Relaxed surfaces of Ag2HgSnTe4 (I-4)

Miller indices refer to the conventional cell with roughly a = 6.5 Å, c = 12.9 Å. A slab's termination, or an adsorbate's site, needn't be the most stable one. Unless it was free, the lattice is the bulk crystal's, which may come from another functional.

A (101) slab (6 Ag, 3 Hg, 3 Sn and 12 Te atoms), relaxed in r2SCAN with the first 12 atoms held:
24
Lattice="6.5031 0 0 -3.2516 7.2112 0 0 0 31.1059" pbc="T T F"
Hg 0 1.406 11.553
Te 1.594 6.428 12.297
Ag 3.252 4.279 13.004
Te 1.651 2.104 13.763
Ag 0 7.151 14.456
Te -1.594 4.985 15.154
Sn 0 2.813 15.907
Te 4.852 0.667 16.608
Hg 3.252 5.685 17.358
Te 1.594 3.496 18.101
Ag 3.252 1.347 18.809
Te -1.601 6.383 19.568
Te 1.089 5.028 7.634
Ag 3.161 6.505 8.332
Ag 2.882 3.558 9.004
Te 1.78 0.871 9.337
Sn 0.001 5.804 10.087
Te -1.642 3.647 10.816
Ag 0.16 4.368 20.4
Te 5.023 2.122 20.813
Sn 3.257 7.112 21.736
Hg 2.84 2.621 22.48
Te 1.58 5.089 22.632
Te 1.591 0.577 23.835

A (101) slab (12 Ag, 6 Hg, 6 Sn and 24 Te atoms), relaxed in r2SCAN with the first 26 atoms held:
48
Lattice="6.5031 0 0 0 14.4224 0 0 0 31.8135" pbc="T T F"
Hg 0 1.406 11.553
Hg 3.252 8.618 11.553
Te 1.594 6.428 12.297
Te 4.845 13.639 12.297
Ag 3.252 4.279 13.004
Ag 0 11.49 13.004
Te 1.651 2.104 13.763
Te 4.902 9.315 13.763
Ag 0 7.151 14.456
Ag 3.252 14.363 14.456
Te 4.91 4.985 15.154
Te 1.658 12.196 15.154
Sn 0 2.813 15.907
Sn 3.252 10.024 15.907
Te 4.852 0.667 16.608
Te 1.601 7.878 16.608
Hg 3.252 5.685 17.358
Hg 0 12.896 17.358
Te 1.594 3.496 18.101
Te 4.845 10.707 18.101
Ag 3.252 1.347 18.809
Ag 0 8.558 18.809
Te 4.902 6.383 19.568
Te 1.651 13.594 19.568
Ag 0 4.219 20.26
Ag 3.252 11.43 20.26
Te 1.245 5.117 7.74
Te 4.45 12.169 7.777
Ag 6.433 13.748 8.456
Ag 2.92 3.634 9.139
Ag 5.954 10.363 9.194
Te 4.77 7.892 9.297
Te 1.834 0.893 9.404
Sn 0.022 5.858 10.016
Sn 3.209 12.972 10.109
Te 1.573 10.813 10.844
Te 4.935 3.671 10.907
Te 4.911 2.024 20.921
Te 1.769 9.138 20.907
Sn 3.224 6.846 21.723
Sn 6.38 14.149 21.65
Te 5.149 11.778 22.387
Hg 2.735 2.497 22.53
Te 1.413 4.935 22.59
Hg 6.355 8.711 22.707
Ag 3.047 13.168 23.118
Te 1.293 0.539 23.936
Te 4.429 7.579 24.111

A (001) slab (4 Ag, 2 Hg, 2 Sn and 8 Te atoms), relaxed in r2SCAN with the first 6 atoms held:
16
Lattice="6.5031 0 0 0 6.5031 0 0 0 27.273" pbc="T T F"
Te 1.651 1.594 12.018
Te 4.852 4.91 12.018
Ag 3.252 0 13.637
Hg 0 3.252 13.637
Te 4.845 1.601 15.255
Te 1.658 4.902 15.255
Hg 3.252 0 8.534
Te 5.159 1.805 8.703
Te 1.344 4.698 8.703
Ag 3.252 3.252 10.365
Sn 0 0 10.483
Sn 3.252 3.252 16.903
Ag 0 0 17.015
Te 1.902 1.452 18.497
Ag 0 3.252 18.527
Te 4.601 5.051 18.497

A (213) slab (10 Ag, 5 Hg, 5 Sn and 20 Te atoms), relaxed in r2SCAN with the first 14 atoms held:
40
Lattice="7.9104 0 0 2.6731 14.2936 0 0 0 26.0977" pbc="T T F"
Sn 5.237 7.897 11.073
Te 7.878 12.621 11.376
Hg 9.192 10.116 11.675
Te 1.239 0.5 12.015
Ag 5.237 12.335 12.277
Te 5.199 2.685 12.566
Ag 6.519 0.26 12.879
Te 1.286 4.945 13.152
Sn 2.564 2.479 13.481
Te 5.205 7.204 13.783
Hg 6.519 4.698 14.083
Te 9.15 9.376 14.422
Ag 2.564 6.917 14.685
Te 5.199 11.561 14.974
Te 6.792 11.953 6.881
Te 2.784 13.719 7.805
Te 4.093 1.741 8.398
Ag 7.169 9.931 8.526
Ag 4.603 11.744 8.492
Sn 8.067 13.597 8.724
Te 7.924 3.94 8.951
Hg 1.342 1.557 9.241
Te 4.076 6.076 9.366
Ag 5.386 3.665 9.924
Te 7.911 8.017 10.215
Ag 1.64 5.525 10.461
Te 3.961 10.381 10.755
Ag 6.542 9.053 15.423
Te 9.255 13.859 15.595
Hg 6.506 13.762 15.885
Sn 2.549 11.338 15.955
Te 2.629 1.929 16.271
Ag 7.829 1.787 16.528
Te 6.609 4.17 16.873
Ag 3.943 4.199 17.12
Te 2.364 6.329 17.415
Te 6.71 8.624 18.147
Hg 3.991 8.483 18.181
Te 2.465 10.785 18.596
Sn 7.739 6.033 18.808

A (123) slab (10 Ag, 5 Hg, 5 Sn and 20 Te atoms), relaxed in r2SCAN with the first 15 atoms held:
40
Lattice="7.9104 0 0 -2.6731 14.2936 0 0 0 26.1613" pbc="T T F"
Te -0.071 6.681 11.103
Ag 2.564 1.959 11.413
Te 3.842 4.435 11.739
Ag 3.846 14.033 12.015
Te -0.077 2.167 12.336
Sn -0.109 11.814 12.617
Te 1.216 14.263 12.882
Hg 3.846 9.595 13.219
Te 5.166 12.099 13.51
Ag -0.109 7.376 13.82
Te 1.169 9.852 14.146
Ag 3.846 5.157 14.422
Te 5.16 7.585 14.743
Sn -0.109 2.938 15.024
Te 1.216 5.387 15.289
Sn 5.271 1.049 7.226
Te 2.851 5.765 7.503
Ag 1.177 3.701 7.85
Te 6.38 3.604 7.935
Te 2.705 1.533 8.63
Hg -1.489 13.618 9.02
Te 3.694 13.549 9.268
Ag 2.526 11.13 9.621
Te -0.197 11.203 9.856
Sn 2.556 6.35 10.13
Ag -1.423 8.795 10.165
Te 3.803 8.877 10.446
Hg 6.495 4.097 10.676
Hg 3.557 0.11 15.74
Te 5.091 2.929 15.654
Ag 4.987 12.905 16.226
Te 1.07 1.052 16.681
Ag 1.05 10.749 16.83
Ag 5.41 4.932 17.321
Sn 5.04 8.697 17.326
Te 2.502 13.015 17.406
Hg 0.76 6.862 17.606
Te -1.546 11.049 17.795
Te 2.46 8.88 18.408
Te 6.245 6.786 19.001
